Relaxed structures: F-43m ZnSe(110) on Fm-3m Na2Se(110)

3 cells of ZnSe(110) on 2 of Na2Se(110), with [1-1-2] along [001]; the film is strained by −2.6% and −2.6% in the plane and +2.1% along its normal. The learned potential PET-MAD placed the film on the substrate, for up to three pairs of terminations. DFT then relaxed up to 6 Å on each side of the interface, with the rest of the substrate held and the rest of the film rigid, and the same atoms of each slab alone.

The interface (32 Na, 46 Se and 30 Zn atoms), relaxed in r2SCAN+rVV10:
108
Lattice="0 6.7356 0 -9.5255 0 0 0 0 50.4" pbc="T T F"
Na -9.521 1.824 6.506
Na -4.758 1.824 6.506
Se -7.139 3.365 6.513
Se -2.377 3.365 6.513
Na -9.521 4.904 6.513
Na -4.758 4.904 6.513
Se -4.764 0.001 8.752
Se -0.001 0.001 8.752
Na -7.144 1.697 8.841
Na -2.382 1.697 8.841
Na -7.146 5.037 8.838
Na -2.384 5.037 8.838
Na -4.763 1.684 11.203
Na 0 1.684 11.203
Se -7.144 3.368 11.203
Se -2.381 3.368 11.203
Na -4.763 5.052 11.203
Na 0 5.052 11.203
Se -4.763 0 13.584
Se 0 0 13.584
Na -7.144 1.684 13.584
Na -2.381 1.684 13.584
Na -7.144 5.052 13.584
Na -2.381 5.052 13.584
Na -4.763 1.684 15.966
Na 0 1.684 15.966
Se -7.144 3.368 15.966
Se -2.381 3.368 15.966
Na -4.763 5.052 15.966
Na 0 5.052 15.966
Se -4.763 0 18.347
Se 0 0 18.347
Na -7.144 1.684 18.347
Na -2.381 1.684 18.347
Na -7.144 5.052 18.347
Na -2.381 5.052 18.347
Na -0.046 4.856 20.557
Na -9.454 1.608 20.699
Na -4.813 1.788 20.695
Se -2.421 3.363 20.663
Se -7.138 3.378 20.825
Na -4.692 5.13 20.769
Na -2.254 1.427 22.639
Se -0.21 6.341 22.805
Se -4.702 0.323 23.145
Na -7.009 5.238 23.078
Na -7.268 1.662 23.351
Na -2.564 4.726 23.408
Zn -4.075 1.528 25.233
Se -4.839 3.884 25.2
Zn -0.564 6.682 25.238
Se -1.637 2.114 25.273
Se -7.721 6.529 25.588
Zn -6.934 4.394 26.119
Se -1.559 5.352 27.206
Zn -3.973 5.042 27.256
Se -4.661 0.639 27.436
Zn -0.942 3.03 27.383
Se -8.017 2.942 27.578
Zn -7.028 0.733 27.655
Se -1.556 1.88 29.441
Se -4.709 4.08 29.407
Zn -0.878 6.293 29.382
Zn -3.95 1.789 29.458
Zn -7.116 4.084 29.525
Se -7.976 6.325 29.53
Zn -7.155 0.692 31.491
Se -4.747 0.73 31.492
Zn -0.805 2.937 31.491
Se -7.922 2.975 31.492
Zn -3.98 5.182 31.491
Se -1.572 5.22 31.492
Zn -3.98 1.815 33.528
Se -1.572 1.852 33.529
Zn -7.155 4.06 33.528
Se -4.747 4.098 33.529
Se -7.922 6.343 33.529
Zn -0.805 6.305 33.528
Zn -7.155 0.692 35.565
Se -4.747 0.73 35.566
Zn -0.805 2.937 35.565
Se -7.922 2.975 35.566
Zn -3.98 5.182 35.565
Se -1.572 5.22 35.566
Zn -3.98 1.815 37.602
Se -1.572 1.852 37.603
Zn -7.155 4.06 37.602
Se -4.747 4.098 37.603
Se -7.922 6.343 37.603
Zn -0.805 6.305 37.602
Zn -7.143 0.704 39.605
Zn -0.793 2.949 39.605
Zn -3.968 5.194 39.605
Se -4.731 0.748 39.662
Se -7.906 2.993 39.662
Se -1.556 5.238 39.662
Se -1.574 1.85 41.632
Se -4.749 4.095 41.632
Se -7.924 6.34 41.632
Zn -3.991 1.799 41.767
Zn -7.167 4.044 41.767
Zn -0.816 6.289 41.767
Zn -6.916 1.033 43.234
Zn -0.566 3.278 43.234
Zn -3.741 5.524 43.234
Se -4.665 0.849 43.894
Se -7.84 3.094 43.894
Se -1.489 5.339 43.894

The strained slab of F-43m ZnSe(110) alone (30 Se and 30 Zn atoms), relaxed in r2SCAN+rVV10:
60
Lattice="0 6.7356 0 -9.5255 0 0 0 0 32" pbc="T T F"
Se -1.49 1.971 6.653
Se -4.664 4.217 6.652
Se -7.838 6.464 6.652
Zn -3.741 2.156 7.314
Zn -6.915 4.402 7.314
Zn -0.564 6.646 7.312
Zn -7.166 0.677 8.779
Zn -0.815 2.923 8.78
Zn -3.992 5.168 8.781
Se -4.749 0.728 8.916
Se -7.923 2.973 8.915
Se -1.573 5.219 8.915
Zn -3.967 1.828 10.942
Se -1.555 1.872 10.886
Zn -7.142 4.073 10.943
Se -4.73 4.117 10.886
Zn -0.791 6.319 10.943
Se -7.905 6.362 10.886
Zn -7.155 0.692 12.945
Se -4.747 0.73 12.946
Zn -0.805 2.937 12.945
Se -7.922 2.975 12.946
Zn -3.98 5.182 12.945
Se -1.572 5.22 12.946
Zn -3.98 1.815 14.982
Se -1.572 1.852 14.983
Zn -7.155 4.06 14.982
Se -4.747 4.098 14.983
Se -7.922 6.343 14.983
Zn -0.805 6.305 14.982
Zn -7.155 0.692 17.019
Se -4.747 0.73 17.02
Zn -0.805 2.937 17.019
Se -7.922 2.975 17.02
Zn -3.98 5.182 17.019
Se -1.572 5.22 17.02
Zn -3.98 1.815 19.056
Se -1.572 1.852 19.057
Zn -7.155 4.06 19.056
Se -4.747 4.098 19.057
Se -7.922 6.343 19.057
Zn -0.805 6.305 19.056
Zn -7.143 0.704 21.059
Se -4.731 0.748 21.116
Zn -0.793 2.949 21.059
Se -7.906 2.993 21.116
Zn -3.968 5.194 21.059
Se -1.556 5.238 21.116
Se -1.574 1.85 23.086
Se -4.749 4.095 23.086
Se -7.924 6.34 23.086
Zn -3.991 1.799 23.221
Zn -7.167 4.044 23.221
Zn -0.816 6.289 23.221
Zn -6.916 1.033 24.688
Zn -0.566 3.278 24.688
Zn -3.741 5.524 24.688
Se -4.665 0.849 25.348
Se -7.84 3.094 25.348
Se -1.489 5.339 25.348
